Relaxed structures: In0.1875Ga0.8125As/In0.1875Al0.1875Ga0.625As on In0.1875Ga0.8125As(001)

Each layer is strained to the substrate's lattice, and an alloy is one quasirandom cell.

Bulk In0.1875Al0.1875Ga0.625As, strained in its (001) plane (3 Al, 16 As, 10 Ga and 3 In atoms), relaxed in r2SCAN+rVV10:
32
Lattice="8.1077 0 0 0 8.1077 0 0 0 11.4709" pbc="T T T"
Ga 4.069 4.066 0.692
Ga 8.082 4.069 0.681
Ga 4.08 8.093 0.702
In 8.088 8.096 0.694
As 2.031 4.147 2.038
As 6.063 4.055 2.129
As 5.993 0.004 2.238
As 2.124 8.012 2.15
In 2.059 2.061 3.581
Ga 6.042 2.063 3.593
Al 2.06 6.044 3.577
Ga 6.048 6.05 3.589
As 0.004 5.987 4.931
As 8.013 2.118 5.018
As 4.052 6.065 5.043
As 4.142 2.034 5.128
Ga 4.069 4.068 6.478
Ga 8.087 4.072 6.468
Ga 4.078 8.088 6.488
In 8.098 8.086 6.475
As 2.037 4.054 7.863
As 6.066 4.07 7.889
As 2.124 0 7.973
As 5.998 8.099 7.995
Al 2.057 2.059 9.315
Ga 6.047 2.063 9.327
Al 2.06 6.049 9.312
Ga 6.049 6.051 9.325
As 8.1 5.992 10.646
As 0 2.118 10.668
As 4.052 2.039 10.775
As 4.065 6.068 10.753

A superlattice of the two layers (4 Al, 48 As, 35 Ga and 9 In atoms), relaxed in r2SCAN:
96
Lattice="8.1077 0 0 0 8.1077 0 0 0 34.413" pbc="T T T"
Ga 4.073 4.071 0.737
Ga 8.083 4.075 0.737
Ga 4.077 8.081 0.702
In 8.089 8.08 0.736
As 2.043 4.056 2.122
As 6.061 4.077 2.166
As 2.144 8.103 2.186
As 5.967 8.085 2.23
Ga 2.083 2.039 3.551
Ga 6.027 2.04 3.562
Ga 2.084 6.067 3.558
Ga 6.028 6.067 3.606
As 0.004 2.024 4.844
As 0.013 6.082 4.862
As 4.052 2.038 5.051
As 4.045 6.069 5.067
In 0.005 0.004 6.462
Ga 4.052 0.003 6.477
In 0.006 4.049 6.461
Ga 4.052 4.051 6.471
As 2.119 0.002 7.981
As 5.993 0.001 7.976
As 2.134 4.052 7.963
As 5.978 4.053 7.957
Ga 2.083 2.039 9.359
Ga 6.028 2.039 9.358
Ga 2.083 6.069 9.359
Ga 6.029 6.069 9.358
As 0.004 2.114 10.671
As 0.003 5.996 10.676
As 4.053 2.018 10.825
As 4.055 6.091 10.83
In 0.007 0.005 12.189
Ga 4.053 0.004 12.247
Ga 0.005 4.051 12.166
Ga 4.053 4.051 12.199
As 6.077 4.046 13.579
As 2.036 4.052 13.596
As 2.107 0.004 13.723
As 6.006 0.011 13.705
Ga 6.058 6.046 15.011
Ga 2.058 2.066 15.062
Ga 6.057 2.065 15.051
Ga 2.059 6.045 15.051
As 8.106 2.12 16.408
As 8.09 5.991 16.369
As 4.063 2.042 16.504
As 4.082 6.066 16.465
Ga 4.073 4.071 17.885
Ga 8.083 4.073 17.878
Ga 4.082 8.09 17.89
In 8.086 8.093 17.891
As 2.035 4.153 19.23
As 6.063 4.058 19.326
As 2.127 8.008 19.339
As 5.99 0.004 19.434
In 2.058 2.062 20.768
Ga 6.039 2.064 20.788
Al 2.06 6.045 20.771
Ga 6.045 6.051 20.787
As 0.004 5.987 22.125
As 8.013 2.119 22.209
As 4.049 6.066 22.239
As 4.137 2.035 22.321
Ga 4.066 4.068 23.673
Ga 8.086 4.072 23.661
Ga 4.075 8.089 23.684
In 8.099 8.086 23.667
As 2.035 4.055 25.06
As 6.065 4.069 25.083
As 2.122 0 25.168
As 5.997 8.099 25.186
Al 2.055 2.059 26.509
Ga 6.044 2.061 26.519
Al 2.057 6.05 26.507
Ga 6.046 6.053 26.519
As 8.098 5.994 27.838
As 8.105 2.115 27.858
As 4.062 6.068 27.948
As 4.048 2.038 27.969
Ga 8.08 4.067 29.338
Ga 4.066 4.065 29.358
Ga 4.076 8.093 29.37
In 8.086 8.097 29.361
As 2.025 4.144 30.701
As 6.065 4.054 30.787
As 2.12 8.012 30.821
As 5.991 0.004 30.905
Al 2.052 6.038 32.239
Ga 6.048 6.044 32.248
In 2.049 2.064 32.251
Ga 6.042 2.067 32.256
As 0 5.983 33.601
As 8.006 2.119 33.697
As 4.049 6.052 33.692
As 4.141 2.043 33.786
